Relaxed surfaces of CdB15Cu15ZnS32 (P1)

Miller indices refer to the conventional cell with roughly a = 10.3 Å, b = 10.3 Å, c = 9.3 Å, alpha = 90.0°, beta = 90.0°, gamma = 90.0°. A slab's termination, or an adsorbate's site, needn't be the most stable one. Unless it was free, the lattice is the bulk crystal's, which may come from another functional.

A (1-10) slab (30 B, 2 Cd, 30 Cu, 64 S and 2 Zn atoms), relaxed in r2SCAN with the first 55 atoms held:
128
Lattice="9.2142 0 0 0.0116 14.2039 0 0 0 27.3048" pbc="T T F"
Cu 0.051 7.087 10.941
B 4.601 7.093 10.946
S 5.647 12.518 10.92
B 0.006 3.544 11
Cu 4.785 3.539 11.002
Cu 4.456 10.63 11.015
B 9.2 10.614 10.989
Cu 0.048 0.002 11.064
S 5.643 8.753 11.08
B 4.634 14.182 11.076
S 5.779 1.535 11.248
S 1.171 5.107 11.205
S 1.173 12.233 11.211
S 8.047 3.352 12.587
S 3.504 6.839 12.556
S 7.787 7.297 12.619
B 6.809 8.883 12.612
S 8.071 10.438 12.561
S 3.451 14.04 12.623
B 2.445 5.172 12.738
Cu 2.42 8.842 12.707
B 6.933 1.741 12.795
Cu 2.282 1.779 12.779
Cu 6.814 5.25 12.8
B 2.339 12.449 12.82
Cu 6.96 12.415 12.772
S 3.591 3.628 12.888
S 8.085 0.17 12.982
S 3.467 10.892 13.011
S 1.388 5.207 14.305
S 5.748 9.088 14.294
S 5.804 1.923 14.386
S 1.157 12.619 14.363
B 4.66 3.495 14.522
Cu 9.178 3.474 14.546
Cu 4.64 7.101 14.531
Cd 9.172 7.161 14.549
Cu 9.192 10.697 14.55
B 4.648 10.69 14.559
B 0.016 14.188 14.552
Cu 4.635 14.191 14.561
S 1.143 1.556 14.736
S 5.812 12.252 14.716
S 5.737 5.096 14.809
S 1.455 9.009 14.758
S 3.482 3.251 16.101
S 8.103 13.997 16.123
S 3.605 10.552 16.222
B 2.276 1.711 16.313
Cu 6.947 1.741 16.331
Zn 2.424 5.325 16.34
Cu 6.839 8.916 16.294
B 2.411 9.046 16.345
Cu 2.293 12.401 16.324
B 6.944 12.429 16.306
S 1.527 12.186 6.805
S 5.625 1.99 7.04
S 1.054 5.604 6.988
S 5.671 9.056 6.992
Cd 0.191 14.105 7.366
S 1.602 1.912 7.475
S 5.927 5.046 7.635
S 1.257 8.6 7.679
S 5.856 12.125 7.73
Cu 4.93 0.032 7.826
Cu 0.366 3.721 7.837
Cu 4.942 7.105 7.766
Cu 0.297 10.673 7.805
B 5.04 3.378 8.014
B 0.39 6.934 7.96
B 5.03 10.409 7.956
Cu 2.113 5.413 9.025
S 8.044 6.995 9.003
Cu 6.746 8.962 9
S 3.482 10.414 9.037
Zn 2.251 12.439 8.963
Cu 6.654 1.906 9.061
S 3.531 3.5 9.139
B 2.378 1.928 9.181
B 6.97 5.37 9.221
B 2.323 8.846 9.24
S 7.828 14.068 9.249
S 8.066 3.743 9.445
S 3.43 7.247 9.414
B 6.836 12.46 9.367
S 3.456 0.237 9.484
S 8.047 10.845 9.457
S 1.158 1.979 10.778
S 5.781 5.546 10.765
S 1.187 9.052 10.84
S 3.455 0.157 16.486
S 8.063 3.727 16.501
B 6.8 5.257 16.469
S 7.786 6.856 16.512
S 3.548 7.368 16.539
S 8.059 10.823 16.495
S 1.137 1.934 17.865
S 1.151 9.065 17.857
S 5.79 12.637 17.864
B 0.013 3.535 18.048
S 5.622 5.391 18.007
B 4.637 0.01 18.059
B 0.034 10.651 18.073
B 4.644 7.086 18.175
Cu 9.019 0.076 18.276
S 5.711 1.655 18.273
S 1.139 5.177 18.294
S 1.124 12.286 18.276
Cu 4.334 3.575 18.429
Cu 9.053 7.168 18.397
S 5.725 8.729 18.396
Cu 4.495 10.764 18.374
B 7.282 1.576 19.325
B 2.688 12.212 19.333
B 2.694 5.083 19.41
B 7.285 8.67 19.427
Cu 2.597 1.759 19.541
Cu 7.257 12.44 19.533
S 8.183 3.262 19.639
Cu 7.218 5.346 19.59
Cu 2.58 8.887 19.564
S 3.585 13.9 19.64
S 3.533 6.796 19.722
S 8.193 10.36 19.671
S 7.941 0.212 20.274
S 3.323 10.85 20.304
S 3.219 3.705 20.412
S 7.945 7.3 20.377
